Relaxed structures: Fd-3m MgRh2O4(110) on Pm-3m BaSnO3(110)

1 cell of MgRh2O4(110) on 2 of BaSnO3(110), with [1-10] along [1-10]; the film is strained by −3.3% and −3.3% in the plane and +3.6% along its normal. The learned potential PET-MAD placed the film on the substrate, for up to three pairs of terminations. DFT then relaxed up to 6 Å on each side of the interface, with the rest of the substrate held and the rest of the film rigid, and the same atoms of each slab alone.

The interface (14 Ba, 16 Mg, 106 O, 32 Rh and 14 Sn atoms), relaxed in r2SCAN+rVV10:
182
Lattice="0 5.8312 0 -8.2465 0 0 0 0 60.48" pbc="T T F"
O -6.184 4.471 7.616
O -2.061 4.471 7.616
Ba -8.245 5.684 8.624
Ba -4.122 5.684 8.624
O -8.245 2.621 8.768
O -4.122 2.621 8.768
Sn -6.183 2.974 8.865
Sn -2.06 2.974 8.865
O -6.185 1.304 10.064
O -2.061 1.304 10.064
O -6.188 4.23 10.436
O -2.065 4.23 10.436
O -4.124 0.017 11.695
O -0.001 0.017 11.695
Ba -4.126 2.889 11.746
Ba -0.003 2.889 11.746
Sn -6.185 5.826 11.699
Sn -2.062 5.826 11.699
O -6.185 1.458 13.168
O -2.062 1.458 13.168
O -6.185 4.373 13.168
O -2.062 4.373 13.168
Ba -4.123 0 14.626
Ba 0 0 14.626
Sn -6.185 2.916 14.626
O -4.123 2.916 14.626
Sn -2.062 2.916 14.626
O 0 2.916 14.626
O -6.185 1.458 16.084
O -2.062 1.458 16.084
O -6.185 4.373 16.084
O -2.062 4.373 16.084
Sn -6.185 0 17.542
O -4.123 0 17.542
Sn -2.062 0 17.542
O 0 0 17.542
Ba -4.123 2.916 17.542
Ba 0 2.916 17.542
O -6.185 1.458 19
O -2.062 1.458 19
O -6.185 4.373 19
O -2.062 4.373 19
Ba -4.123 0 20.457
Ba 0 0 20.457
Sn -6.185 2.916 20.457
O -4.123 2.916 20.457
Sn -2.062 2.916 20.457
O 0 2.916 20.457
O -6.185 1.458 21.915
O -2.062 1.458 21.915
O -6.185 4.373 21.915
O -2.062 4.373 21.915
O -4.128 0.003 23.348
Ba -4.114 2.873 23.331
Sn -6.209 0.005 23.375
Ba -0.013 2.905 23.359
O -8.245 5.81 23.363
Sn -2.041 5.827 23.379
O -2.139 4.279 24.724
O -6.097 4.337 24.79
O -6.173 1.401 24.898
O -2.09 1.388 24.908
O -8.235 2.94 26.148
Ba -4.116 5.602 26.07
O -4.147 2.829 26.319
Sn -6.253 2.947 26.253
Sn -1.991 2.95 26.296
Ba -0.082 5.779 26.699
O -2.228 4.508 27.527
O -6.135 4.423 27.774
O -2.034 1.616 27.854
O -6.124 1.67 27.924
Rh -4.039 1.634 27.98
Mg -2.918 4.534 29.323
O -8.212 0.082 29.433
Rh -6.218 0.134 29.384
O -4.174 2.946 29.444
Rh -6.233 3.11 29.396
O -4.145 0.268 29.475
Mg -1.035 1.676 29.549
O -8.195 3.229 29.499
O -6.21 1.603 30.785
O -6.267 4.562 30.79
Rh -0.05 4.577 30.942
Rh -4.184 1.638 30.992
O -2.176 1.656 31.143
O -2.071 4.566 31.113
Rh -2.123 0.192 32.541
O -4.163 0.333 32.541
Mg -7.234 1.652 32.522
O -4.165 2.97 32.538
Rh -2.121 3.115 32.54
O -0.091 3.256 32.535
Mg -5.274 4.569 32.53
O -0.101 0.067 32.553
O -2.154 1.656 33.961
O -2.092 4.57 33.959
Rh -4.184 1.651 34.1
Rh -0.063 4.57 34.099
O -6.215 1.653 34.239
O -6.279 4.571 34.237
O -0.027 0.057 35.661
Rh -6.245 0.196 35.661
O -4.218 0.333 35.663
Mg -1.142 1.651 35.661
O -4.215 2.974 35.66
Rh -6.245 3.113 35.66
O -0.03 3.246 35.66
Mg -3.103 4.571 35.66
O -6.215 1.655 37.082
O -6.277 4.572 37.084
Rh -4.186 1.655 37.223
Rh -0.061 4.567 37.224
O -2.156 1.656 37.36
O -2.092 4.569 37.363
O -0.091 0.058 38.784
Rh -2.122 0.197 38.783
O -4.153 0.331 38.783
Mg -7.226 1.655 38.783
O -4.15 2.972 38.785
Rh -2.122 3.111 38.785
O -0.095 3.249 38.786
Mg -5.265 4.567 38.784
O -2.154 1.656 40.208
O -2.092 4.57 40.206
Rh -4.184 1.651 40.347
Rh -0.063 4.57 40.346
O -6.215 1.653 40.487
O -6.279 4.571 40.484
O -0.027 0.057 41.908
Rh -6.245 0.196 41.908
O -4.218 0.333 41.91
Mg -1.142 1.651 41.908
O -4.215 2.974 41.907
Rh -6.245 3.113 41.907
O -0.03 3.246 41.907
Mg -3.103 4.571 41.907
O -6.215 1.655 43.329
O -6.277 4.572 43.331
Rh -4.186 1.655 43.47
Rh -0.061 4.567 43.471
O -2.156 1.656 43.607
O -2.092 4.569 43.61
O -0.091 0.058 45.031
Rh -2.122 0.197 45.03
O -4.153 0.331 45.03
Mg -7.226 1.655 45.03
O -4.15 2.972 45.032
Rh -2.122 3.111 45.032
O -0.095 3.249 45.033
Mg -5.265 4.567 45.032
O -2.154 1.656 46.455
O -2.092 4.57 46.453
Rh -4.184 1.651 46.594
Rh -0.063 4.57 46.593
O -6.215 1.653 46.734
O -6.279 4.571 46.731
O -4.223 0.316 48.122
Mg -1.148 1.655 48.149
O -4.225 2.986 48.12
O -0.031 0.048 48.175
Rh -6.24 0.188 48.154
Rh -6.243 3.12 48.153
O -0.034 3.265 48.178
Mg -3.112 4.568 48.175
O -6.22 1.655 49.553
O -6.27 4.571 49.588
Rh -4.189 1.653 49.698
Rh -0.052 4.574 49.73
O -2.176 1.657 49.81
O -2.048 4.576 49.848
O -4.1 0.318 51.14
O -4.091 2.99 51.136
Mg -7.168 1.662 51.213
O -0.085 0.098 51.325
Rh -2.151 0.26 51.287
Rh -2.146 3.057 51.282
O -0.085 3.218 51.315
Mg -5.146 4.565 51.346
O -1.996 4.577 52.584
Rh -8.143 4.565 52.735
O -6.303 4.517 52.882

The strained slab of Fd-3m MgRh2O4(110) alone (16 Mg, 64 O and 32 Rh atoms), relaxed in r2SCAN+rVV10:
112
Lattice="0 5.8312 0 -8.2465 0 0 0 0 38.4" pbc="T T F"
Rh -3.972 1.39 6.81
O -6.04 1.644 6.797
O -2.274 0.439 6.872
O -4.119 2.998 8.038
Mg -2.914 4.709 8.037
Mg -1.118 1.493 8.088
Rh -6.268 3.101 8.11
Rh -6.294 0.14 8.204
O -4.304 0.262 8.336
O -0.008 3.112 8.254
O -8.2 5.821 8.286
O -6.159 1.706 9.57
O -6.342 4.513 9.599
Rh -4.175 1.69 9.725
Rh -0.095 4.488 9.68
O -2.162 1.651 9.847
O -2.113 4.55 9.839
O -0.101 0.023 11.246
Rh -2.13 0.187 11.254
O -4.169 0.36 11.252
Mg -7.252 1.632 11.262
O -4.146 2.997 11.288
Rh -2.124 3.103 11.27
O -0.107 3.217 11.304
Mg -5.276 4.574 11.266
O -2.159 1.65 12.69
O -2.097 4.565 12.688
Rh -4.189 1.646 12.829
Rh -0.068 4.565 12.829
O -6.22 1.647 12.969
O -6.284 4.566 12.966
O -0.032 0.051 14.391
Rh -6.25 0.19 14.391
O -4.224 0.328 14.392
Mg -1.147 1.646 14.39
O -4.22 2.968 14.39
Rh -6.251 3.107 14.389
O -0.035 3.241 14.389
Mg -3.108 4.565 14.389
O -6.22 1.649 15.812
O -6.282 4.566 15.814
Rh -4.191 1.649 15.952
Rh -0.066 4.561 15.953
O -2.161 1.65 16.09
O -2.097 4.563 16.093
O -0.096 0.053 17.513
Rh -2.127 0.192 17.513
O -4.159 0.325 17.513
Mg -7.231 1.65 17.513
O -4.155 2.967 17.514
Rh -2.127 3.106 17.514
O -0.1 3.243 17.516
Mg -5.27 4.561 17.514
O -2.159 1.65 18.937
O -2.097 4.565 18.935
Rh -4.189 1.646 19.077
Rh -0.068 4.565 19.076
O -6.22 1.647 19.216
O -6.284 4.566 19.213
O -0.032 0.051 20.638
Rh -6.25 0.19 20.638
O -4.224 0.328 20.639
Mg -1.147 1.646 20.638
O -4.22 2.968 20.637
Rh -6.251 3.107 20.637
O -0.035 3.241 20.636
Mg -3.108 4.565 20.636
O -6.22 1.649 22.059
O -6.282 4.566 22.061
Rh -4.191 1.649 22.199
Rh -0.066 4.561 22.2
O -2.161 1.65 22.337
O -2.097 4.563 22.34
O -0.096 0.053 23.76
Rh -2.127 0.192 23.76
O -4.159 0.325 23.76
Mg -7.231 1.65 23.76
O -4.155 2.967 23.762
Rh -2.127 3.106 23.761
O -0.1 3.243 23.763
Mg -5.27 4.561 23.761
O -2.159 1.65 25.184
O -2.097 4.565 25.182
Rh -4.189 1.646 25.324
Rh -0.068 4.565 25.323
O -6.22 1.647 25.463
O -6.284 4.566 25.46
O -4.23 2.981 26.85
O -0.036 0.043 26.904
Rh -6.245 0.182 26.883
O -4.229 0.311 26.852
Mg -1.153 1.649 26.878
Rh -6.248 3.115 26.883
O -0.039 3.26 26.908
Mg -3.117 4.562 26.905
O -6.225 1.65 28.282
O -6.275 4.565 28.317
Rh -4.194 1.647 28.428
O -2.181 1.651 28.54
Rh -0.057 4.568 28.459
O -2.054 4.57 28.577
O -4.105 0.313 29.869
Mg -7.173 1.656 29.943
O -4.096 2.984 29.865
Rh -2.157 0.255 30.016
Rh -2.151 3.051 30.011
O -0.09 3.212 30.045
O -0.09 0.092 30.055
Mg -5.151 4.559 30.075
O -2.001 4.572 31.314
Rh -8.148 4.559 31.465
O -6.308 4.511 31.611

The interface (14 Ba, 16 Mg, 106 O, 32 Rh and 14 Sn atoms), relaxed in r2SCAN+rVV10:
182
Lattice="0 5.8312 0 -8.2465 0 0 0 0 60.48" pbc="T T F"
O -6.184 4.471 7.387
O -2.061 4.471 7.387
Ba -8.245 5.684 8.396
Ba -4.122 5.684 8.396
O -8.245 2.621 8.539
O -4.122 2.621 8.539
Sn -6.183 2.974 8.637
Sn -2.06 2.974 8.637
O -6.185 1.304 9.835
O -2.061 1.304 9.835
O -6.188 4.23 10.208
O -2.065 4.23 10.208
O -4.124 0.017 11.467
O -0.001 0.017 11.467
Ba -4.126 2.889 11.517
Ba -0.003 2.889 11.517
Sn -6.185 5.826 11.471
Sn -2.062 5.826 11.471
O -6.185 1.458 12.94
O -2.062 1.458 12.94
O -6.185 4.373 12.94
O -2.062 4.373 12.94
Ba -4.123 0 14.397
Ba 0 0 14.397
Sn -6.185 2.916 14.397
O -4.123 2.916 14.397
Sn -2.062 2.916 14.397
O 0 2.916 14.397
O -6.185 1.458 15.855
O -2.062 1.458 15.855
O -6.185 4.373 15.855
O -2.062 4.373 15.855
Sn -6.185 0 17.313
O -4.123 0 17.313
Sn -2.062 0 17.313
O 0 0 17.313
Ba -4.123 2.916 17.313
Ba 0 2.916 17.313
O -6.185 1.458 18.771
O -2.062 1.458 18.771
O -6.185 4.373 18.771
O -2.062 4.373 18.771
Ba -4.123 0 20.229
Ba 0 0 20.229
Sn -6.185 2.916 20.229
O -4.123 2.916 20.229
Sn -2.062 2.916 20.229
O 0 2.916 20.229
O -6.185 1.458 21.686
O -2.062 1.458 21.686
O -6.185 4.373 21.686
O -2.062 4.373 21.686
O -4.129 0.008 23.048
Ba -8.245 2.907 23.058
Ba -4.141 2.894 23.073
O -8.235 0.017 23.2
Sn -6.147 0.011 23.164
Sn -2.092 5.799 23.183
O -2.097 4.086 24.295
O -6.154 1.522 24.62
O -6.215 4.421 24.688
O -2.065 1.252 24.829
Sn -2.14 2.942 25.936
Ba -8.059 0.084 26.021
Sn -6.119 2.965 26.042
O -8.24 2.574 26.308
O -4.127 2.845 26.318
O -1.497 4.567 26.854
Ba -3.99 5.766 27.331
O -6.439 3.766 27.9
Rh -0.291 3.466 28.142
O -2.232 3.142 28.495
O -1.99 0.404 28.57
O -8.243 2.058 29.657
O -4.262 1.672 29.842
Mg -5.467 3.234 29.754
Rh -2.349 4.702 29.823
O -4.359 4.826 29.829
Rh -2.256 1.793 29.859
O -0.337 4.537 29.858
Mg -7.719 0.348 30.175
Rh -4.385 0.324 31.342
O -2.339 0.293 31.278
O -2.3 3.267 31.298
Rh -0.262 3.225 31.376
O -6.402 0.305 31.544
O -6.479 3.223 31.51
O -0.234 1.89 32.936
Mg -3.343 3.236 32.949
O -0.259 4.523 32.943
Rh -6.46 4.674 32.949
O -4.446 4.838 32.941
Mg -1.379 0.299 32.99
O -4.424 1.619 32.958
Rh -6.445 1.768 32.952
O -6.438 0.302 34.374
O -6.5 3.219 34.376
Rh -4.409 0.302 34.514
Rh -0.283 3.214 34.515
O -2.378 0.303 34.652
O -2.314 3.216 34.655
Mg -7.448 0.302 36.075
O -4.372 1.62 36.077
Rh -2.345 1.759 36.077
O -0.318 1.896 36.078
Mg -5.487 3.214 36.076
O -0.314 4.537 36.076
Rh -2.345 4.676 36.075
O -4.376 4.809 36.075
O -2.377 0.303 37.5
O -2.314 3.218 37.498
Rh -4.407 0.299 37.639
Rh -0.285 3.217 37.638
O -6.438 0.3 37.778
O -6.501 3.219 37.776
Mg -1.364 0.298 39.2
O -4.437 1.621 39.199
Rh -6.468 1.76 39.199
O -0.253 1.894 39.199
Mg -3.325 3.218 39.199
O -0.249 4.535 39.2
Rh -6.468 4.674 39.2
O -4.441 4.812 39.202
O -6.438 0.302 40.621
O -6.5 3.219 40.623
Rh -4.409 0.302 40.762
Rh -0.283 3.214 40.763
O -2.378 0.303 40.899
O -2.314 3.216 40.902
Mg -7.448 0.302 42.322
O -4.372 1.62 42.324
Rh -2.345 1.759 42.324
O -0.318 1.896 42.325
Mg -5.487 3.214 42.324
O -0.314 4.537 42.323
Rh -2.345 4.676 42.322
O -4.376 4.809 42.322
O -2.377 0.303 43.747
O -2.314 3.218 43.745
Rh -4.407 0.299 43.886
Rh -0.285 3.217 43.885
O -6.438 0.3 44.026
O -6.501 3.219 44.023
Mg -1.364 0.298 45.447
O -4.437 1.621 45.446
Rh -6.468 1.76 45.446
O -0.253 1.894 45.446
Mg -3.325 3.218 45.446
O -0.249 4.535 45.447
Rh -6.468 4.674 45.447
O -4.441 4.812 45.449
O -6.438 0.302 46.868
O -6.5 3.219 46.87
Rh -4.409 0.302 47.009
Rh -0.283 3.214 47.01
O -2.378 0.303 47.146
O -2.314 3.216 47.149
Mg -7.441 0.301 48.616
O -4.38 1.623 48.574
Rh -2.335 1.756 48.564
O -0.311 1.893 48.559
Mg -5.526 3.217 48.584
O -0.314 4.539 48.554
Rh -2.338 4.678 48.562
O -4.381 4.813 48.574
O -2.371 0.302 49.973
O -2.287 3.219 49.967
Rh -4.417 0.302 50.123
Rh -0.25 3.22 50.148
O -6.423 0.303 50.282
O -6.478 3.22 50.283
Mg -3.381 3.221 51.526
O -0.182 1.853 51.579
O -0.182 4.59 51.58
Mg -1.297 0.306 51.663
O -4.409 1.611 51.7
O -4.406 4.83 51.705
Rh -6.477 1.768 51.806
Rh -6.475 4.669 51.807
O -6.294 3.219 53.011
O -6.384 0.304 53.099
Rh -3.984 0.309 53.1

The strained slab of Fd-3m MgRh2O4(110) alone (16 Mg, 64 O and 32 Rh atoms), relaxed in r2SCAN+rVV10:
112
Lattice="0 5.8312 0 -8.2465 0 0 0 0 38.4" pbc="T T F"
Rh -7.789 3.228 6.899
O -2.704 3.227 6.896
O -2.131 0.311 7.006
Rh -2.405 1.781 8.132
Rh -2.405 4.672 8.132
O -0.313 1.963 8.187
O -0.314 4.491 8.188
Mg -5.437 3.227 8.275
O -4.319 1.66 8.413
O -4.32 4.794 8.413
Mg -7.651 0.311 8.539
O -2.3 3.227 9.648
O -2.295 0.311 9.67
Rh -4.351 0.311 9.814
Rh -0.29 3.226 9.814
O -6.388 0.311 9.977
O -6.499 3.226 9.982
Mg -1.374 0.309 11.397
O -4.416 1.633 11.401
Rh -6.443 1.774 11.396
O -0.237 1.911 11.374
Mg -3.296 3.227 11.356
O -0.238 4.539 11.376
Rh -6.444 4.679 11.396
O -4.417 4.821 11.4
O -6.42 0.311 12.813
O -6.482 3.228 12.815
Rh -4.391 0.311 12.953
Rh -0.266 3.223 12.954
O -2.361 0.312 13.091
O -2.297 3.225 13.094
Mg -7.431 0.311 14.514
O -4.355 1.629 14.516
Rh -2.327 1.768 14.515
O -0.3 1.905 14.517
Mg -5.47 3.223 14.515
O -0.296 4.546 14.514
Rh -2.327 4.685 14.514
O -4.358 4.818 14.514
O -2.359 0.312 15.938
O -2.297 3.226 15.936
Rh -4.389 0.307 16.078
Rh -0.268 3.226 16.077
O -6.42 0.309 16.217
O -6.484 3.227 16.214
Mg -1.347 0.307 17.639
O -4.42 1.63 17.638
Rh -6.45 1.769 17.638
O -0.235 1.903 17.637
Mg -3.308 3.227 17.637
O -0.232 4.544 17.639
Rh -6.45 4.683 17.639
O -4.423 4.821 17.64
O -6.42 0.311 19.06
O -6.482 3.228 19.062
Rh -4.391 0.311 19.2
Rh -0.266 3.223 19.201
O -2.361 0.312 19.338
O -2.297 3.225 19.341
Mg -7.431 0.311 20.761
O -4.355 1.629 20.763
Rh -2.327 1.768 20.762
O -0.3 1.905 20.764
Mg -5.47 3.223 20.762
O -0.296 4.546 20.762
Rh -2.327 4.685 20.761
O -4.358 4.818 20.761
O -2.359 0.312 22.185
O -2.297 3.226 22.183
Rh -4.389 0.307 22.325
Rh -0.268 3.226 22.324
O -6.42 0.309 22.464
O -6.484 3.227 22.461
Mg -1.347 0.307 23.886
O -4.42 1.63 23.885
Rh -6.45 1.769 23.885
O -0.235 1.903 23.885
Mg -3.308 3.227 23.884
O -0.232 4.544 23.886
Rh -6.45 4.683 23.886
O -4.423 4.821 23.887
O -6.42 0.311 25.307
O -6.482 3.228 25.309
Rh -4.391 0.311 25.447
Rh -0.266 3.223 25.448
O -2.361 0.312 25.585
O -2.297 3.225 25.588
O -4.362 1.632 27.012
Rh -2.317 1.765 27.002
O -0.294 1.902 26.998
Mg -5.508 3.226 27.023
O -0.296 4.548 26.993
Rh -2.32 4.687 27.001
O -4.364 4.822 27.013
Mg -7.424 0.31 27.055
O -2.353 0.311 28.412
O -2.27 3.228 28.406
Rh -4.4 0.311 28.562
Rh -0.233 3.229 28.587
O -6.406 0.312 28.721
O -6.461 3.228 28.722
O -0.165 1.862 30.018
Mg -3.363 3.23 29.965
O -0.165 4.598 30.019
Mg -1.279 0.315 30.101
O -4.391 1.62 30.139
O -4.388 4.839 30.143
Rh -6.46 1.777 30.245
Rh -6.458 4.678 30.245
O -6.276 3.228 31.45
O -6.367 0.312 31.538
Rh -3.967 0.318 31.539
